Relaxed structures from a DFT study of a free-standing 0.48 nm diameter [110] nanowire of Ag (Fm-3m); 3 atoms per repeat

They can include metastable forms, forms that only their symmetry keeps from distorting, and reference structures, such as a clean host or a free molecule. Many lattices were held, and may come from another functional.

A wire (3 Ag atoms), relaxed in PBEsol:
3
Lattice="2.9027 0 0 0 14.2 0 0 -7.1 12.2976" pbc="T F F"
Ag 0 2.52 5.42
Ag 1.451 4.861 5.387
Ag 1.451 3.269 7.639

A wire (3 Ag atoms), relaxed in r2SCAN:
3
Lattice="2.9027 0 0 0 14.2 0 0 -7.1 12.2976" pbc="T F F"
Ag 0 2.527 5.425
Ag 1.451 4.881 5.353
Ag 1.451 3.242 7.668
